Relaxed structures from a DFT study of Al(CH3)2 adsorbed on Cu(111)

They can include metastable forms and reference structures, such as a clean host or a free molecule. Learned potentials proposed many of the starting structures, and made any amorphous part.

A slab (AlC2Cu64H6), relaxed in rev-vdW-DF2 with the first 32 atoms held:
73
Lattice="10.2041 0 0 -5.102 8.837 0 0 0 22.5" pbc="T T F"
Cu 1.276 0.736 6
Cu 3.826 0.736 6
Cu 6.378 0.736 6
Cu 8.929 0.736 6
Cu 0 2.946 6
Cu 2.551 2.946 6
Cu 5.102 2.946 6
Cu 7.653 2.946 6
Cu -1.276 5.155 6
Cu 1.275 5.155 6
Cu 3.826 5.155 6
Cu 6.378 5.155 6
Cu -2.551 7.364 6
Cu 0 7.364 6
Cu 2.551 7.364 6
Cu 5.102 7.364 6
Cu 0 0 8.083
Cu 2.551 0 8.083
Cu 5.102 0 8.083
Cu 7.653 0 8.083
Cu -1.276 2.209 8.083
Cu 1.275 2.209 8.083
Cu 3.826 2.209 8.083
Cu 6.378 2.209 8.083
Cu -2.551 4.418 8.083
Cu 0 4.418 8.083
Cu 2.551 4.418 8.083
Cu 5.102 4.418 8.083
Cu -3.827 6.628 8.083
Cu -1.276 6.628 8.083
Cu 1.276 6.628 8.083
Cu 3.826 6.628 8.083
Cu 7.617 1.491 10.146
Cu -1.309 3.702 10.123
Cu 3.794 3.704 10.15
Cu 6.349 3.7 10.148
Cu -2.581 5.907 10.148
Cu -0.033 5.913 10.146
Cu -3.861 8.118 10.15
Cu -0.039 1.498 10.159
Cu 2.519 1.492 10.152
Cu 5.071 1.491 10.153
Cu 1.235 3.703 10.159
Cu 2.514 5.912 10.155
Cu 5.069 5.91 10.155
Cu -1.306 8.119 10.153
Cu 1.241 8.12 10.152
Cu 3.79 8.123 10.155
Cu 1.236 0.758 12.202
Cu 3.788 0.759 12.218
Cu 6.337 0.761 12.222
Cu 8.88 0.76 12.228
Cu -0.057 2.979 12.237
Cu 2.513 2.97 12.202
Cu 5.065 2.967 12.208
Cu 7.62 2.964 12.217
Cu -1.308 5.175 12.218
Cu 1.231 5.186 12.227
Cu 3.784 5.179 12.214
Cu 6.337 5.178 12.213
Cu -2.588 7.386 12.209
Cu -0.041 7.387 12.223
Cu 2.506 7.39 12.222
Cu 5.06 7.39 12.214
Al -1.412 3.761 14.373
H 0.886 2.468 14.817
H 6.587 5.082 14.966
C 0.074 2.935 15.391
C 7.369 4.53 15.508
H 0.52 3.717 16.031
H -0.358 2.165 16.055
H 6.881 3.713 16.068
H -2.379 5.213 16.245

A slab (AlC2Cu64H6), relaxed in rev-vdW-DF2 with the first 32 atoms held:
73
Lattice="10.2041 0 0 -5.102 8.837 0 0 0 22.5" pbc="T T F"
Cu 1.276 0.736 6
Cu 3.826 0.736 6
Cu 6.378 0.736 6
Cu 8.929 0.736 6
Cu 0 2.946 6
Cu 2.551 2.946 6
Cu 5.102 2.946 6
Cu 7.653 2.946 6
Cu -1.276 5.155 6
Cu 1.275 5.155 6
Cu 3.826 5.155 6
Cu 6.378 5.155 6
Cu -2.551 7.364 6
Cu 0 7.364 6
Cu 2.551 7.364 6
Cu 5.102 7.364 6
Cu 0 0 8.083
Cu 2.551 0 8.083
Cu 5.102 0 8.083
Cu 7.653 0 8.083
Cu -1.276 2.209 8.083
Cu 1.275 2.209 8.083
Cu 3.826 2.209 8.083
Cu 6.378 2.209 8.083
Cu -2.551 4.418 8.083
Cu 0 4.418 8.083
Cu 2.551 4.418 8.083
Cu 5.102 4.418 8.083
Cu -3.827 6.628 8.083
Cu -1.276 6.628 8.083
Cu 1.276 6.628 8.083
Cu 3.826 6.628 8.083
Cu -0.03 1.489 10.148
Cu 2.518 1.495 10.146
Cu -1.31 3.7 10.15
Cu 5.067 5.91 10.147
Cu -3.86 8.12 10.123
Cu 1.243 8.123 10.15
Cu 3.799 8.119 10.149
Cu 5.065 1.494 10.155
Cu 7.62 1.492 10.155
Cu 1.245 3.701 10.153
Cu 3.792 3.703 10.152
Cu 6.341 3.705 10.155
Cu -2.59 5.916 10.159
Cu -0.032 5.91 10.152
Cu 2.52 5.909 10.153
Cu -1.316 8.122 10.159
Cu 1.243 0.758 12.214
Cu 3.782 0.768 12.227
Cu 6.335 0.761 12.214
Cu 8.889 0.76 12.213
Cu -0.037 2.969 12.209
Cu 2.51 2.969 12.222
Cu 5.058 2.972 12.222
Cu 7.612 2.971 12.214
Cu -1.315 5.177 12.202
Cu 1.237 5.178 12.218
Cu 3.787 5.181 12.222
Cu 6.33 5.179 12.228
Cu -2.608 7.398 12.237
Cu -0.037 7.388 12.202
Cu 2.514 7.386 12.208
Cu 5.07 7.383 12.221
Al -3.954 8.195 14.373
H -1.651 6.913 14.819
H 9.046 0.491 14.971
C -2.473 7.363 15.392
C 9.963 0.198 15.503
H 0.184 1.106 15.965
H -2.904 6.577 16.038
H -2.042 8.139 16.05
H 4.585 8.344 16.317

A slab (AlC2Cu64H6), relaxed in rev-vdW-DF2 with the first 32 atoms held:
73
Lattice="10.2041 0 0 -5.102 8.837 0 0 0 22.5" pbc="T T F"
Cu 1.276 0.736 6
Cu 3.826 0.736 6
Cu 6.378 0.736 6
Cu 8.929 0.736 6
Cu 0 2.946 6
Cu 2.551 2.946 6
Cu 5.102 2.946 6
Cu 7.653 2.946 6
Cu -1.276 5.155 6
Cu 1.275 5.155 6
Cu 3.826 5.155 6
Cu 6.378 5.155 6
Cu -2.551 7.364 6
Cu 0 7.364 6
Cu 2.551 7.364 6
Cu 5.102 7.364 6
Cu 0 0 8.083
Cu 2.551 0 8.083
Cu 5.102 0 8.083
Cu 7.653 0 8.083
Cu -1.276 2.209 8.083
Cu 1.275 2.209 8.083
Cu 3.826 2.209 8.083
Cu 6.378 2.209 8.083
Cu -2.551 4.418 8.083
Cu 0 4.418 8.083
Cu 2.551 4.418 8.083
Cu 5.102 4.418 8.083
Cu -3.827 6.628 8.083
Cu -1.276 6.628 8.083
Cu 1.276 6.628 8.083
Cu 3.826 6.628 8.083
Cu 2.519 1.492 10.148
Cu 6.345 3.7 10.146
Cu -0.035 5.91 10.149
Cu 5.069 5.91 10.15
Cu -1.308 8.12 10.123
Cu 3.791 8.123 10.149
Cu -0.03 1.492 10.157
Cu 5.066 1.492 10.151
Cu 7.618 1.493 10.152
Cu -1.309 3.705 10.155
Cu 1.241 3.702 10.158
Cu 3.793 3.7 10.155
Cu -2.583 5.916 10.159
Cu 2.517 5.91 10.155
Cu -3.853 8.12 10.159
Cu 1.238 8.122 10.151
Cu 1.238 0.766 12.231
Cu 3.779 0.755 12.219
Cu 6.339 0.763 12.212
Cu 8.888 0.76 12.213
Cu -0.041 2.97 12.219
Cu 2.514 2.966 12.217
Cu 5.062 2.971 12.215
Cu 7.611 2.972 12.216
Cu -1.311 5.177 12.23
Cu 1.233 5.182 12.22
Cu 3.786 5.178 12.219
Cu 6.335 5.175 12.204
Cu -2.579 7.394 12.237
Cu -0.052 7.385 12.22
Cu 2.509 7.387 12.212
Cu 5.059 7.387 12.199
Al -1.251 8.17 14.374
H -3.539 6.861 14.819
H 6.133 0.52 14.966
C -2.717 7.311 15.393
C 5.243 0.165 15.505
H 4.8 1.028 16.032
H -2.271 6.519 16.021
H -3.15 8.071 16.067
H 0.466 8.276 16.27

A slab (AlC2Cu64H6), relaxed in rev-vdW-DF2 with the first 32 atoms held:
73
Lattice="10.2041 0 0 -5.102 8.837 0 0 0 22.5" pbc="T T F"
Cu 1.276 0.736 6
Cu 3.826 0.736 6
Cu 6.378 0.736 6
Cu 8.929 0.736 6
Cu 0 2.946 6
Cu 2.551 2.946 6
Cu 5.102 2.946 6
Cu 7.653 2.946 6
Cu -1.276 5.155 6
Cu 1.275 5.155 6
Cu 3.826 5.155 6
Cu 6.378 5.155 6
Cu -2.551 7.364 6
Cu 0 7.364 6
Cu 2.551 7.364 6
Cu 5.102 7.364 6
Cu 0 0 8.083
Cu 2.551 0 8.083
Cu 5.102 0 8.083
Cu 7.653 0 8.083
Cu -1.276 2.209 8.083
Cu 1.275 2.209 8.083
Cu 3.826 2.209 8.083
Cu 6.378 2.209 8.083
Cu -2.551 4.418 8.083
Cu 0 4.418 8.083
Cu 2.551 4.418 8.083
Cu 5.102 4.418 8.083
Cu -3.827 6.628 8.083
Cu -1.276 6.628 8.083
Cu 1.276 6.628 8.083
Cu 3.826 6.628 8.083
Cu -0.033 1.492 10.123
Cu 5.067 1.495 10.149
Cu -1.308 3.702 10.148
Cu 2.518 5.909 10.146
Cu -3.861 8.119 10.149
Cu 1.242 8.119 10.15
Cu 2.514 1.494 10.152
Cu 7.627 1.492 10.159
Cu 1.24 3.701 10.151
Cu 3.792 3.703 10.152
Cu 6.348 3.701 10.156
Cu -2.585 5.912 10.158
Cu -0.033 5.91 10.155
Cu 5.068 5.914 10.155
Cu -1.31 8.12 10.155
Cu 3.795 8.125 10.159
Cu 1.224 0.757 12.221
Cu 3.785 0.759 12.212
Cu 6.334 0.759 12.199
Cu 8.901 0.767 12.237
Cu -0.047 2.965 12.218
Cu 2.513 2.973 12.212
Cu 5.062 2.97 12.213
Cu 7.616 2.975 12.231
Cu -1.313 5.175 12.217
Cu 1.235 5.18 12.215
Cu 3.784 5.181 12.216
Cu 6.337 5.18 12.219
Cu -2.593 7.392 12.22
Cu -0.041 7.387 12.219
Cu 2.508 7.384 12.204
Cu 5.067 7.387 12.23
Al 0.023 1.542 14.375
H 7.935 0.239 14.822
H 2.33 2.669 14.975
C 8.766 0.675 15.394
C 1.404 2.398 15.502
H 0.982 3.322 15.935
H 4.111 8.708 16.005
H 8.344 1.427 16.085
H 1.662 1.725 16.337

A slab (AlC2Cu64H6), relaxed in rev-vdW-DF2 with the first 32 atoms held:
73
Lattice="10.2041 0 0 -5.102 8.837 0 0 0 22.5" pbc="T T F"
Cu 1.276 0.736 6
Cu 3.826 0.736 6
Cu 6.378 0.736 6
Cu 8.929 0.736 6
Cu 0 2.946 6
Cu 2.551 2.946 6
Cu 5.102 2.946 6
Cu 7.653 2.946 6
Cu -1.276 5.155 6
Cu 1.275 5.155 6
Cu 3.826 5.155 6
Cu 6.378 5.155 6
Cu -2.551 7.364 6
Cu 0 7.364 6
Cu 2.551 7.364 6
Cu 5.102 7.364 6
Cu 0 0 8.083
Cu 2.551 0 8.083
Cu 5.102 0 8.083
Cu 7.653 0 8.083
Cu -1.276 2.209 8.083
Cu 1.275 2.209 8.083
Cu 3.826 2.209 8.083
Cu 6.378 2.209 8.083
Cu -2.551 4.418 8.083
Cu 0 4.418 8.083
Cu 2.551 4.418 8.083
Cu 5.102 4.418 8.083
Cu -3.827 6.628 8.083
Cu -1.276 6.628 8.083
Cu 1.276 6.628 8.083
Cu 3.826 6.628 8.083
Cu 2.521 1.496 10.137
Cu 7.62 1.496 10.146
Cu 6.345 3.703 10.147
Cu -3.86 8.119 10.137
Cu -1.307 8.12 10.139
Cu -0.027 1.49 10.153
Cu 5.06 1.49 10.159
Cu -1.309 3.704 10.156
Cu 1.244 3.701 10.156
Cu 3.79 3.702 10.156
Cu -2.587 5.916 10.155
Cu -0.036 5.909 10.155
Cu 2.518 5.91 10.154
Cu 5.07 5.909 10.153
Cu 1.24 8.119 10.155
Cu 3.795 8.121 10.154
Cu 1.246 0.766 12.223
Cu 3.772 0.758 12.229
Cu 6.341 0.762 12.2
Cu 8.888 0.763 12.205
Cu -0.04 2.968 12.219
Cu 2.508 2.965 12.231
Cu 5.064 2.975 12.208
Cu 7.611 2.971 12.216
Cu -1.32 5.182 12.221
Cu 1.236 5.178 12.216
Cu 3.786 5.177 12.222
Cu 6.337 5.18 12.218
Cu -2.587 7.392 12.229
Cu -0.045 7.385 12.22
Cu 2.51 7.387 12.216
Cu 5.062 7.385 12.206
Al 2.473 0.021 14.378
H 4.919 0.984 14.845
H 5.118 8.073 14.95
C 4.069 0.578 15.411
C -4.171 8.333 15.5
H -0.672 8.535 15.972
H 3.753 1.338 16.146
H -3.878 7.46 16.108
H 0.694 0.32 16.194
